Relaxed structures from a DFT study of Ru substituting for Al at the (211) twin boundary in θ-CuAl2

They can include metastable forms and reference structures, such as a clean host or a free molecule. Learned potentials proposed many of the starting structures, and made any amorphous part.

A periodic cell (Al95Cu48Ru), relaxed in r2SCAN with the first 24 atoms held:
144
Lattice="6.8402 -4.8015 0 1.689 9.603 0 0 0 28.1067" pbc="T T T"
Cu 1.464 2.077 0.713
Cu 2.308 6.878 0.713
Al 4.456 -0.753 1.02
Al 5.3 4.048 1.02
Al 5.98 -3.622 1.318
Al 6.825 1.18 1.318
Al 1.536 -0.371 1.495
Al 2.381 4.43 1.495
Al 3.8 1.877 1.702
Al 4.644 6.678 1.702
Cu 6.787 -1.255 1.821
Cu 7.631 3.546 1.821
Cu 1.587 2.341 26.371
Cu 2.431 7.142 26.371
Al 5.429 0.671 26.752
Al 6.273 5.473 26.752
Al 0.71 0.084 27.033
Al 1.554 4.885 27.033
Al 2.979 -1.721 27.088
Al 3.823 3.08 27.088
Al 6.177 -1.979 27.387
Al 7.022 2.823 27.387
Cu 3.087 0.707 27.653
Cu 3.932 5.509 27.653
Cu 5.322 0.294 3.059
Cu 6.171 5.096 3.057
Al 1.457 2.056 3.268
Al 2.3 6.859 3.265
Al 5.31 -2.191 3.712
Al 3.001 -0.57 3.677
Al 6.152 2.613 3.704
Al 3.845 4.232 3.68
Al 7.631 -0.085 4.01
Al 8.479 4.717 4.014
Cu 3.805 1.76 4.242
Cu 4.645 6.558 4.235
Cu 2.293 3.222 5.405
Cu 3.138 8.02 5.405
Al 5.299 0.232 5.624
Al 6.145 5.026 5.612
Al 6.799 -2.428 5.93
Al 7.635 2.38 5.931
Al 2.303 0.754 6.054
Al 3.161 5.557 6.071
Al 3.805 -1.901 6.34
Al 4.649 2.907 6.356
Cu 7.643 -0.09 6.559
Cu 8.482 4.686 6.578
Cu 5.299 -3.439 7.727
Cu 6.163 1.393 7.752
Al 2.296 3.171 7.957
Al 3.145 7.948 7.962
Al 6.135 -1.101 8.338
Al 3.81 0.519 8.27
Al 4.651 5.313 8.3
Al 7.033 3.704 8.477
Al 0.82 1.024 8.675
Al 1.659 5.837 8.707
Cu 3.805 -1.957 8.884
Cu 4.637 2.848 8.902
Cu 2.325 -0.507 10.071
Cu 3.147 4.305 10.103
Al 5.31 -3.483 10.259
Al 6.14 1.335 10.29
Al 0.812 3.451 10.528
Al 3.179 1.826 10.73
Al 3.998 6.628 10.731
Al 1.658 8.352 10.84
Al 4.653 -0.794 11.019
Al 5.458 4.018 11.043
Cu 0.834 1.02 11.169
Cu 1.63 5.75 11.256
Cu 6.138 -2.328 12.288
Cu 6.916 2.5 12.359
Al 2.321 -0.676 12.61
Al 3.099 4.157 12.682
Al 6.987 -0.051 12.982
Al 4.671 1.711 13.045
Al 5.64 6.473 12.996
Al 1.514 1.921 13.331
Al 2.329 6.858 13.324
Ru 1.675 9.387 13.453
Cu 4.603 -0.724 13.6
Cu 5.465 4.073 13.581
Cu 6.23 -2.15 14.723
Cu 7.035 2.614 14.782
Al 4.053 5.544 15.033
Al 3.319 0.74 15.162
Al 1.734 3.552 15.381
Al 6.971 5.123 15.399
Al 2.5 8.319 15.535
Al 6.16 0.296 15.557
Al 3.892 -1.915 15.76
Cu 0.931 1.186 15.834
Al 4.774 2.935 15.78
Cu 1.73 5.956 15.912
Cu 2.387 -0.343 17.144
Cu 3.23 4.461 17.119
Al 6.236 -2.147 17.29
Al 7.09 2.692 17.333
Al 4.695 0.535 17.749
Al 5.583 5.333 17.672
Al 2.38 2.142 17.751
Al 3.262 6.914 17.789
Al 0.058 0.035 18.056
Al 0.9 4.792 18.075
Cu 3.911 -1.802 18.311
Cu 4.737 3.013 18.315
Cu 5.414 -3.26 19.46
Cu 6.256 1.549 19.451
Al 2.415 -0.257 19.68
Al 3.247 4.548 19.678
Al 0.908 2.406 19.987
Al 1.762 7.204 19.981
Al 5.396 -0.788 20.122
Al 6.242 4.025 20.104
Al 3.896 1.872 20.422
Al 4.752 6.663 20.423
Cu 0.066 0.076 20.619
Cu 0.9 4.881 20.623
Cu 2.399 3.416 21.795
Cu 3.253 8.218 21.792
Al 5.414 -3.168 22.017
Al 6.252 1.641 22.013
Al 3.909 -0.515 22.356
Al 1.573 1.091 22.409
Al 4.753 4.284 22.354
Al 2.418 5.893 22.41
Al 6.891 -1.027 22.756
Al 7.743 3.772 22.757
Cu 3.914 1.957 22.964
Cu 4.757 6.755 22.967
Cu 5.399 0.521 24.168
Cu 6.248 5.321 24.167
Al 2.416 3.49 24.323
Al 3.261 8.294 24.322
Al 6.901 -3.404 24.607
Al 7.739 1.403 24.605
Al 4.526 -1.805 24.817
Al 5.369 2.996 24.819
Al 3.069 0.794 25.094
Al 3.916 5.597 25.093
Cu 6.907 -0.916 25.307
Cu 7.751 3.882 25.31

A periodic cell (Al95Cu48Ru), relaxed in r2SCAN with the first 24 atoms held:
144
Lattice="6.8402 -4.8015 0 1.689 9.603 0 0 0 28.1067" pbc="T T T"
Cu 1.464 2.077 0.713
Cu 2.308 6.878 0.713
Al 4.456 -0.753 1.02
Al 5.3 4.048 1.02
Al 5.98 -3.622 1.318
Al 6.825 1.18 1.318
Al 1.536 -0.371 1.495
Al 2.381 4.43 1.495
Al 3.8 1.877 1.702
Al 4.644 6.678 1.702
Cu 6.787 -1.255 1.821
Cu 7.631 3.546 1.821
Cu 1.587 2.341 26.371
Cu 2.431 7.142 26.371
Al 5.429 0.671 26.752
Al 6.273 5.473 26.752
Al 0.71 0.084 27.033
Al 1.554 4.885 27.033
Al 2.979 -1.721 27.088
Al 3.823 3.08 27.088
Al 6.177 -1.979 27.387
Al 7.022 2.823 27.387
Cu 3.087 0.707 27.653
Cu 3.932 5.509 27.653
Cu 5.322 0.298 3.062
Cu 6.168 5.095 3.058
Al 1.455 2.061 3.267
Al 2.298 6.857 3.265
Al 5.309 -2.188 3.71
Al 3.001 -0.567 3.677
Al 6.154 2.614 3.716
Al 3.843 4.232 3.678
Al 7.629 -0.086 4.016
Al 8.477 4.72 4.004
Cu 4.643 6.56 4.234
Cu 3.798 1.763 4.253
Cu 2.287 3.228 5.41
Cu 3.131 8.023 5.399
Al 5.299 0.229 5.622
Al 6.132 5.022 5.612
Al 6.794 -2.427 5.939
Al 7.625 2.372 5.944
Al 2.302 0.757 6.074
Al 3.143 5.561 6.058
Al 3.803 -1.904 6.334
Al 4.637 2.91 6.371
Cu 7.632 -0.102 6.585
Cu 8.479 4.696 6.558
Cu 5.291 -3.437 7.721
Cu 6.132 1.365 7.764
Al 3.148 7.951 7.942
Al 2.284 3.171 7.977
Al 3.794 0.513 8.302
Al 4.638 5.317 8.284
Al 6.142 -1.112 8.399
Al 6.956 3.695 8.362
Al 0.803 1.013 8.664
Al 1.642 5.847 8.71
Cu 3.8 -1.96 8.875
Cu 4.606 2.834 8.921
Cu 2.316 -0.526 10.071
Cu 3.157 4.337 10.08
Al 5.271 -3.498 10.26
Al 6.122 1.33 10.307
Al 0.873 3.428 10.632
Al 1.651 8.234 10.567
Al 3.136 1.805 10.779
Al 4.045 6.628 10.761
Al 4.658 -0.827 11.016
Al 5.472 4.024 11.017
Cu 0.74 0.909 11.143
Cu 1.637 5.779 11.262
Cu 6.168 -2.321 12.289
Cu 6.969 2.526 12.337
Al 2.385 -0.449 12.64
Al 3.183 4.201 12.661
Al 5.61 6.603 13.039
Al 7.236 -0.183 13.129
Al 4.673 1.794 13.079
Ru 1.911 2.094 13.164
Al 8.193 4.902 13.237
Al 2.475 6.889 13.264
Cu 4.718 -0.664 13.59
Cu 5.573 4.166 13.588
Cu 6.244 -2.191 14.712
Cu 7.077 2.667 14.753
Al 3.191 0.818 15.029
Al 4.113 5.574 15.071
Al 1.82 3.428 15.278
Al 6.103 0.318 15.523
Al 2.527 8.282 15.493
Al 6.958 5.107 15.606
Al 3.905 -1.837 15.716
Cu 0.849 1.125 15.823
Al 4.805 2.959 15.79
Cu 1.71 5.907 15.8
Cu 2.379 -0.326 17.096
Cu 3.203 4.451 17.08
Al 6.24 -2.115 17.273
Al 7.099 2.663 17.312
Al 4.686 0.546 17.731
Al 2.377 2.138 17.727
Al 5.507 5.343 17.757
Al 3.22 6.921 17.776
Al 0.897 4.816 18.048
Al 0.06 0.014 18.061
Cu 3.901 -1.79 18.28
Cu 4.743 3.015 18.313
Cu 5.417 -3.243 19.443
Cu 6.255 1.552 19.456
Al 2.41 -0.25 19.654
Al 3.233 4.554 19.651
Al 0.915 2.413 19.962
Al 1.752 7.205 19.992
Al 5.391 -0.779 20.106
Al 6.243 4.024 20.118
Al 3.899 1.875 20.413
Al 4.741 6.669 20.403
Cu 0.063 0.085 20.612
Cu 0.898 4.881 20.618
Cu 2.406 3.421 21.78
Cu 3.256 8.223 21.783
Al 5.411 -3.164 22.006
Al 6.256 1.642 22.015
Al 3.911 -0.513 22.352
Al 1.574 1.098 22.402
Al 4.755 4.288 22.351
Al 2.422 5.895 22.403
Al 6.896 -1.025 22.754
Al 7.742 3.777 22.751
Cu 3.913 1.958 22.96
Cu 4.762 6.758 22.958
Cu 5.402 0.522 24.168
Cu 6.249 5.324 24.166
Al 2.42 3.493 24.318
Al 3.263 8.292 24.318
Al 6.9 -3.4 24.603
Al 7.747 1.399 24.599
Al 4.526 -1.804 24.816
Al 5.369 2.999 24.813
Al 3.073 0.797 25.09
Al 3.916 5.596 25.088
Cu 6.91 -0.918 25.307
Cu 7.754 3.884 25.307

A periodic cell (Al95Cu48Ru), relaxed in r2SCAN with the first 24 atoms held:
144
Lattice="6.8402 -4.8015 0 1.689 9.603 0 0 0 28.1067" pbc="T T T"
Cu 1.464 2.077 0.713
Cu 2.308 6.878 0.713
Al 4.456 -0.753 1.02
Al 5.3 4.048 1.02
Al 5.98 -3.622 1.318
Al 6.825 1.18 1.318
Al 1.536 -0.371 1.495
Al 2.381 4.43 1.495
Al 3.8 1.877 1.702
Al 4.644 6.678 1.702
Cu 6.787 -1.255 1.821
Cu 7.631 3.546 1.821
Cu 1.587 2.341 26.371
Cu 2.431 7.142 26.371
Al 5.429 0.671 26.752
Al 6.273 5.473 26.752
Al 0.71 0.084 27.033
Al 1.554 4.885 27.033
Al 2.979 -1.721 27.088
Al 3.823 3.08 27.088
Al 6.177 -1.979 27.387
Al 7.022 2.823 27.387
Cu 3.087 0.707 27.653
Cu 3.932 5.509 27.653
Cu 5.332 0.288 3.061
Cu 6.175 5.09 3.059
Al 1.463 2.049 3.269
Al 2.307 6.854 3.269
Al 5.322 -2.197 3.715
Al 3.009 -0.582 3.675
Al 6.167 2.606 3.715
Al 3.855 4.219 3.679
Al 7.647 -0.1 4.011
Al 8.488 4.705 4.015
Cu 3.817 1.746 4.246
Cu 4.662 6.549 4.245
Cu 2.312 3.197 5.415
Cu 3.158 8.01 5.408
Al 5.313 0.202 5.619
Al 6.161 5.014 5.623
Al 6.813 -2.45 5.935
Al 7.664 2.356 5.935
Al 2.338 0.731 6.082
Al 3.178 5.54 6.066
Al 3.827 -1.918 6.367
Al 4.675 2.886 6.357
Cu 0.826 4.677 6.566
Cu 1.672 9.481 6.579
Cu 6.173 1.344 7.729
Cu 5.338 -3.461 7.753
Al 2.32 3.123 7.97
Al 3.182 7.938 7.968
Al 3.835 0.477 8.322
Al 4.673 5.286 8.287
Al 6.166 -1.132 8.367
Al 7.014 3.663 8.376
Al 0.853 0.978 8.732
Al 1.694 5.811 8.688
Cu 3.829 -2.001 8.919
Cu 4.672 2.814 8.906
Cu 2.353 -0.56 10.141
Cu 3.192 4.272 10.087
Al 5.362 -3.533 10.292
Al 6.172 1.293 10.271
Al 0.876 3.372 10.544
Al 1.681 8.189 10.588
Al 3.232 1.791 10.767
Al 4.067 6.579 10.775
Al 4.71 -0.857 10.997
Al 5.526 3.974 11.037
Cu 1.679 5.72 11.245
Cu 0.891 0.879 11.313
Cu 6.247 -2.368 12.333
Cu 6.937 2.401 12.363
Al 3.19 4.185 12.66
Al 2.449 -0.636 12.822
Al 7.883 4.694 12.999
Al 5.67 6.501 13.016
Al 7.236 -0.163 13.067
Al 4.633 1.723 13.141
Al 2.432 6.827 13.292
Al 1.72 1.892 13.427
Cu 4.806 -0.748 13.486
Cu 5.484 4.102 13.617
Cu 6.29 -2.112 14.775
Cu 7.147 2.796 14.777
Ru 3.358 0.749 15.111
Al 4.149 5.608 15.102
Al 2.777 8.483 15.275
Al 6.046 0.407 15.429
Al 1.746 3.562 15.419
Al 7.017 5.201 15.556
Al 3.917 -1.699 15.71
Al 4.636 2.884 15.724
Cu 1.748 6.048 15.813
Cu 0.882 1.229 15.963
Cu 3.195 4.547 17.113
Cu 2.289 -0.321 17.245
Al 6.215 -2.073 17.319
Al 7.01 2.744 17.284
Al 4.628 0.564 17.671
Al 2.406 2.173 17.712
Al 5.522 5.387 17.727
Al 3.193 6.986 17.758
Al 7.7 0.105 18.02
Al 6.83 -4.757 18.093
Cu 3.882 -1.766 18.309
Cu 4.7 3.069 18.296
Cu 6.194 1.585 19.428
Cu 5.384 -3.206 19.483
Al 2.378 -0.218 19.71
Al 3.208 4.614 19.654
Al 0.887 2.437 19.956
Al 1.702 7.247 19.98
Al 5.358 -0.736 20.1
Al 6.199 4.058 20.109
Al 3.866 1.921 20.402
Al 4.725 6.705 20.427
Cu 0.02 0.112 20.638
Cu 7.704 0.116 20.587
Cu 2.374 3.453 21.77
Cu 3.221 8.246 21.793
Al 5.384 -3.14 22.032
Al 6.226 1.675 21.997
Al 3.878 -0.488 22.351
Al 1.554 1.125 22.401
Al 4.726 4.313 22.355
Al 2.386 5.925 22.391
Al 6.878 -0.995 22.743
Al 7.716 3.798 22.762
Cu 3.891 1.985 22.959
Cu 4.733 6.781 22.969
Cu 5.389 0.54 24.157
Cu 6.229 5.34 24.174
Al 2.397 3.504 24.313
Al 3.243 8.315 24.325
Al 6.889 -3.394 24.607
Al 7.731 1.413 24.6
Al 4.515 -1.787 24.816
Al 5.357 3.01 24.811
Al 3.067 0.806 25.088
Al 3.903 5.604 25.089
Cu 6.899 -0.908 25.303
Cu 7.743 3.892 25.311

A periodic cell (Al95Cu48Ru), relaxed in r2SCAN with the first 24 atoms held:
144
Lattice="6.8402 -4.8015 0 1.689 9.603 0 0 0 28.1067" pbc="T T T"
Cu 1.464 2.077 0.713
Cu 2.308 6.878 0.713
Al 4.456 -0.753 1.02
Al 5.3 4.048 1.02
Al 5.98 -3.622 1.318
Al 6.825 1.18 1.318
Al 1.536 -0.371 1.495
Al 2.381 4.43 1.495
Al 3.8 1.877 1.702
Al 4.644 6.678 1.702
Cu 6.787 -1.255 1.821
Cu 7.631 3.546 1.821
Cu 1.587 2.341 26.371
Cu 2.431 7.142 26.371
Al 5.429 0.671 26.752
Al 6.273 5.473 26.752
Al 0.71 0.084 27.033
Al 1.554 4.885 27.033
Al 2.979 -1.721 27.088
Al 3.823 3.08 27.088
Al 6.177 -1.979 27.387
Al 7.022 2.823 27.387
Cu 3.087 0.707 27.653
Cu 3.932 5.509 27.653
Cu 5.32 0.288 3.058
Cu 6.165 5.089 3.055
Al 1.449 2.043 3.259
Al 2.292 6.845 3.264
Al 5.305 -2.198 3.707
Al 2.996 -0.587 3.675
Al 6.149 2.605 3.705
Al 3.841 4.217 3.678
Al 7.63 -0.1 4.006
Al 8.471 4.703 4.01
Cu 3.793 1.743 4.243
Cu 4.641 6.546 4.236
Cu 2.279 3.194 5.401
Cu 3.127 8.003 5.402
Al 5.287 0.193 5.604
Al 6.131 5.006 5.605
Al 6.779 -2.457 5.936
Al 7.634 2.346 5.929
Al 2.297 0.732 6.072
Al 3.136 5.533 6.052
Al 3.789 -1.93 6.35
Al 4.637 2.89 6.343
Cu 7.627 -0.136 6.558
Cu 8.472 4.674 6.564
Cu 5.278 -3.477 7.746
Cu 6.124 1.338 7.703
Al 2.27 3.12 7.957
Al 3.115 7.914 7.95
Al 3.789 0.468 8.301
Al 4.614 5.28 8.288
Al 6.108 -1.135 8.359
Al 6.963 3.651 8.362
Al 0.776 0.984 8.703
Al 1.618 5.794 8.695
Cu 3.765 -2.004 8.885
Cu 4.614 2.811 8.873
Cu 2.259 -0.566 10.084
Cu 3.113 4.262 10.079
Al 6.101 1.282 10.241
Al 5.24 -3.52 10.301
Al 0.763 3.414 10.584
Al 1.609 8.177 10.583
Al 3.155 1.762 10.707
Al 3.979 6.585 10.754
Al 4.603 -0.825 11.001
Al 5.461 3.95 11.011
Cu 0.765 0.929 11.232
Cu 1.564 5.701 11.265
Cu 6.079 -2.294 12.344
Cu 6.85 2.387 12.369
Al 3.192 4.28 12.566
Al 2.3 -0.617 12.659
Al 7.793 4.715 12.956
Al 5.521 6.548 13.045
Al 4.491 1.83 13.078
Al 2.372 6.895 13.248
Al 1.431 1.901 13.336
Al 7.397 -0.181 13.368
Cu 4.651 -0.639 13.609
Cu 5.447 4.086 13.649
Cu 6.266 -2.035 14.803
Cu 7.117 2.69 14.786
Ru 2.741 3.284 14.809
Al 3.245 0.783 15.14
Al 4.056 5.557 15.089
Al 2.57 8.359 15.399
Al 7.018 5.15 15.547
Al 6.084 0.366 15.619
Al 3.899 -1.868 15.765
Cu 0.877 1.222 15.847
Cu 1.697 5.829 15.764
Al 4.893 2.921 15.915
Cu 2.36 -0.309 17.13
Cu 3.254 4.565 17.176
Al 6.228 -2.066 17.325
Al 7.183 2.687 17.345
Al 2.39 2.307 17.488
Al 5.564 5.388 17.747
Al 4.633 0.61 17.828
Al 3.238 6.974 17.753
Al 0.072 0.081 18.056
Al 0.93 4.863 18.074
Cu 3.9 -1.749 18.317
Cu 4.774 3.071 18.372
Cu 5.421 -3.208 19.468
Cu 6.283 1.593 19.487
Al 2.418 -0.208 19.675
Al 3.256 4.594 19.688
Al 0.976 2.444 19.882
Al 1.774 7.234 20.001
Al 5.423 -0.752 20.125
Al 6.267 4.065 20.15
Al 3.917 1.896 20.428
Al 4.752 6.711 20.426
Cu 0.089 0.13 20.608
Cu 0.911 4.901 20.638
Cu 2.411 3.436 21.784
Cu 3.255 8.255 21.798
Al 5.416 -3.14 22.021
Al 6.268 1.657 22.035
Al 3.918 -0.493 22.352
Al 1.572 1.129 22.411
Al 4.753 4.31 22.37
Al 2.43 5.919 22.414
Al 6.907 -1.006 22.766
Al 7.747 3.804 22.753
Cu 3.92 1.975 22.966
Cu 4.764 6.783 22.97
Cu 5.403 0.534 24.177
Cu 6.252 5.34 24.172
Al 2.42 3.503 24.325
Al 3.262 8.305 24.327
Al 6.897 -3.39 24.611
Al 7.745 1.408 24.603
Al 4.528 -1.791 24.82
Al 5.372 3.012 24.821
Al 3.075 0.809 25.091
Al 3.918 5.606 25.088
Cu 6.911 -0.909 25.312
Cu 7.754 3.891 25.309

A periodic cell (Al95Cu48Ru), relaxed in r2SCAN with the first 24 atoms held:
144
Lattice="6.8402 -4.8015 0 1.689 9.603 0 0 0 28.1067" pbc="T T T"
Cu 1.464 2.077 0.713
Cu 2.308 6.878 0.713
Al 4.456 -0.753 1.02
Al 5.3 4.048 1.02
Al 5.98 -3.622 1.318
Al 6.825 1.18 1.318
Al 1.536 -0.371 1.495
Al 2.381 4.43 1.495
Al 3.8 1.877 1.702
Al 4.644 6.678 1.702
Cu 6.787 -1.255 1.821
Cu 7.631 3.546 1.821
Cu 1.587 2.341 26.371
Cu 2.431 7.142 26.371
Al 5.429 0.671 26.752
Al 6.273 5.473 26.752
Al 0.71 0.084 27.033
Al 1.554 4.885 27.033
Al 2.979 -1.721 27.088
Al 3.823 3.08 27.088
Al 6.177 -1.979 27.387
Al 7.022 2.823 27.387
Cu 3.087 0.707 27.653
Cu 3.932 5.509 27.653
Cu 5.326 0.278 3.059
Cu 6.17 5.083 3.06
Al 1.454 2.033 3.261
Al 2.295 6.836 3.262
Al 5.311 -2.207 3.709
Al 3.001 -0.603 3.673
Al 6.156 2.595 3.706
Al 3.848 4.198 3.674
Al 7.638 -0.117 4.011
Al 8.481 4.687 4.013
Cu 3.805 1.724 4.239
Cu 4.648 6.529 4.243
Cu 2.298 3.17 5.402
Cu 3.138 7.974 5.404
Al 5.296 0.175 5.609
Al 6.138 4.976 5.613
Al 6.797 -2.489 5.93
Al 7.64 2.313 5.925
Al 2.314 0.703 6.062
Al 3.155 5.503 6.063
Al 3.806 -1.945 6.359
Al 4.651 2.852 6.359
Cu 7.64 -0.168 6.556
Cu 8.489 4.639 6.562
Cu 5.297 -3.506 7.73
Cu 6.146 1.296 7.725
Al 2.293 3.069 7.95
Al 3.138 7.883 7.963
Al 3.794 0.432 8.304
Al 6.974 3.618 8.343
Al 4.642 5.226 8.286
Al 6.136 -1.181 8.36
Al 0.802 0.939 8.7
Al 1.66 5.735 8.688
Cu 3.791 -2.038 8.899
Cu 4.638 2.746 8.914
Cu 2.315 -0.59 10.123
Cu 3.143 4.182 10.085
Al 5.268 -3.58 10.269
Al 6.149 1.206 10.254
Al 1.666 8.111 10.524
Al 0.81 3.31 10.56
Al 4.02 6.519 10.74
Al 3.222 1.72 10.856
Al 4.64 -0.883 11.03
Al 5.47 3.894 11.034
Cu 0.777 0.843 11.235
Cu 1.669 5.631 11.252
Cu 6.076 -2.43 12.343
Cu 6.99 2.363 12.283
Al 2.271 -0.71 12.704
Al 3.143 4.021 12.661
Al 6.98 -0.157 12.947
Al 7.83 4.633 12.934
Al 5.505 6.443 13.038
Al 4.778 1.711 13.23
Al 1.462 1.9 13.318
Al 2.433 6.673 13.363
Cu 4.585 -0.789 13.604
Cu 5.5 4.032 13.576
Cu 7.141 2.687 14.695
Cu 6.337 -1.951 14.8
Al 3.192 0.723 15.099
Al 4.18 5.306 15.148
Al 2.032 3.518 15.279
Al 2.546 8.416 15.358
Al 6.165 0.482 15.489
Al 7 5.129 15.511
Al 3.888 -1.955 15.749
Ru 4.624 2.617 15.8
Cu 1.812 6.007 15.843
Cu 0.857 1.245 15.897
Cu 2.326 -0.333 17.121
Al 6.897 2.72 17.197
Cu 3.205 4.549 17.224
Al 6.272 -1.994 17.326
Al 4.716 0.668 17.718
Al 2.449 2.201 17.679
Al 5.545 5.38 17.73
Al 3.222 6.991 17.768
Al 6.825 -4.785 18.033
Al 0.92 4.96 18.077
Cu 3.914 -1.703 18.276
Cu 4.706 3.108 18.427
Cu 5.423 -3.172 19.436
Cu 6.266 1.638 19.489
Al 2.395 -0.188 19.647
Al 3.236 4.652 19.733
Al 0.931 2.49 19.943
Al 1.758 7.268 20.002
Al 5.404 -0.701 20.091
Al 6.254 4.103 20.133
Al 3.887 1.921 20.439
Al 4.758 6.764 20.408
Cu 0.075 0.152 20.593
Cu 0.893 4.947 20.648
Cu 2.393 3.473 21.809
Cu 3.249 8.283 21.796
Al 5.416 -3.112 22.005
Al 6.263 1.694 22.039
Al 3.91 -0.464 22.334
Al 1.572 1.149 22.396
Al 4.749 4.337 22.361
Al 2.423 5.957 22.417
Al 6.897 -0.98 22.769
Al 7.752 3.834 22.75
Cu 3.914 2 22.963
Cu 4.766 6.814 22.962
Cu 5.395 0.551 24.17
Cu 6.253 5.36 24.16
Al 2.413 3.523 24.334
Al 3.257 8.321 24.327
Al 6.903 -3.384 24.606
Al 7.733 1.424 24.608
Al 4.526 -1.775 24.819
Al 5.371 3.03 24.815
Al 3.071 0.82 25.088
Al 3.924 5.622 25.085
Cu 6.904 -0.899 25.313
Cu 7.749 3.903 25.311

A periodic cell (Al95Cu48Ru), relaxed in r2SCAN with the first 24 atoms held:
144
Lattice="6.8402 -4.8015 0 1.689 9.603 0 0 0 28.1067" pbc="T T T"
Cu 1.464 2.077 0.713
Cu 2.308 6.878 0.713
Al 4.456 -0.753 1.02
Al 5.3 4.048 1.02
Al 5.98 -3.622 1.318
Al 6.825 1.18 1.318
Al 1.536 -0.371 1.495
Al 2.381 4.43 1.495
Al 3.8 1.877 1.702
Al 4.644 6.678 1.702
Cu 6.787 -1.255 1.821
Cu 7.631 3.546 1.821
Cu 1.587 2.341 26.371
Cu 2.431 7.142 26.371
Al 5.429 0.671 26.752
Al 6.273 5.473 26.752
Al 0.71 0.084 27.033
Al 1.554 4.885 27.033
Al 2.979 -1.721 27.088
Al 3.823 3.08 27.088
Al 6.177 -1.979 27.387
Al 7.022 2.823 27.387
Cu 3.087 0.707 27.653
Cu 3.932 5.509 27.653
Cu 5.319 0.28 3.058
Cu 6.163 5.085 3.058
Al 1.448 2.037 3.262
Al 2.292 6.839 3.262
Al 5.301 -2.204 3.709
Al 2.993 -0.596 3.676
Al 6.147 2.597 3.704
Al 3.84 4.205 3.679
Al 7.626 -0.104 4.014
Al 8.468 4.695 4.013
Cu 3.796 1.732 4.24
Cu 4.637 6.536 4.24
Cu 2.275 3.182 5.401
Cu 3.122 7.99 5.403
Al 5.277 0.183 5.613
Al 6.12 4.99 5.614
Al 6.774 -2.473 5.94
Al 7.622 2.327 5.934
Al 2.288 0.717 6.058
Al 3.131 5.521 6.052
Al 4.635 2.866 6.35
Al 3.782 -1.937 6.362
Cu 7.62 -0.151 6.567
Cu 8.457 4.653 6.561
Cu 5.27 -3.489 7.748
Cu 6.119 1.312 7.737
Al 2.269 3.096 7.95
Al 3.101 7.901 7.951
Al 3.771 0.451 8.29
Al 4.606 5.257 8.282
Al 6.113 -1.161 8.376
Al 6.949 3.638 8.362
Al 0.771 0.972 8.7
Al 1.624 5.77 8.699
Cu 3.761 -2.023 8.916
Cu 4.612 2.785 8.893
Cu 2.241 -0.571 10.074
Cu 3.115 4.238 10.086
Al 5.26 -3.575 10.282
Al 6.103 1.253 10.286
Al 0.769 3.357 10.576
Al 1.596 8.148 10.58
Al 3.09 1.763 10.687
Al 3.945 6.562 10.726
Al 4.59 -0.867 11.012
Al 5.439 3.907 11.038
Cu 0.771 0.884 11.277
Cu 1.595 5.672 11.255
Cu 6.078 -2.41 12.351
Cu 6.913 2.364 12.419
Al 2.25 -0.664 12.639
Al 3.071 4.101 12.653
Al 4.611 1.642 12.887
Al 7.744 4.715 12.912
Al 7.016 -0.188 13.038
Al 5.476 6.479 12.977
Al 2.376 6.783 13.323
Al 1.508 1.995 13.43
Cu 4.533 -0.82 13.518
Cu 5.389 4.044 13.58
Cu 6.199 -1.996 14.81
Cu 7.286 3.081 14.765
Ru 5.896 0.937 14.989
Al 3.34 0.712 15.061
Al 4.064 5.538 15.053
Al 2.746 8.551 15.316
Al 1.389 3.9 15.513
Al 7.155 5.341 15.601
Al 3.919 -1.902 15.781
Al 4.833 3.057 15.806
Cu 1.059 1.397 15.908
Cu 1.809 6.231 15.871
Cu 3.217 4.552 17.108
Cu 2.465 -0.221 17.156
Al 7.115 2.766 17.311
Al 6.314 -2.018 17.375
Al 4.987 0.578 17.411
Al 5.557 5.41 17.732
Al 2.482 2.223 17.813
Al 3.271 7.068 17.76
Al 0.135 0.112 18.074
Al 0.956 4.957 18.101
Cu 3.963 -1.688 18.299
Cu 4.767 3.095 18.312
Cu 6.267 1.619 19.445
Cu 5.439 -3.197 19.462
Al 2.443 -0.184 19.692
Al 3.273 4.624 19.685
Al 0.943 2.465 20.007
Al 1.778 7.273 19.988
Al 5.447 -0.693 20.053
Al 6.258 4.088 20.122
Al 3.927 1.946 20.416
Al 4.772 6.745 20.398
Cu 0.084 0.135 20.632
Cu 0.936 4.951 20.638
Cu 2.428 3.473 21.813
Cu 3.273 8.271 21.799
Al 5.429 -3.121 22.018
Al 6.276 1.695 22.011
Al 3.936 -0.475 22.334
Al 1.599 1.145 22.411
Al 4.773 4.322 22.357
Al 2.438 5.95 22.418
Al 6.917 -0.983 22.752
Al 7.762 3.82 22.763
Cu 3.934 1.992 22.968
Cu 4.779 6.802 22.957
Cu 5.414 0.546 24.161
Cu 6.256 5.354 24.167
Al 2.426 3.508 24.336
Al 3.268 8.314 24.331
Al 6.907 -3.385 24.602
Al 7.747 1.421 24.609
Al 4.535 -1.78 24.826
Al 5.38 3.022 24.821
Al 3.081 0.815 25.088
Al 3.925 5.625 25.085
Cu 6.911 -0.902 25.308
Cu 7.756 3.902 25.312
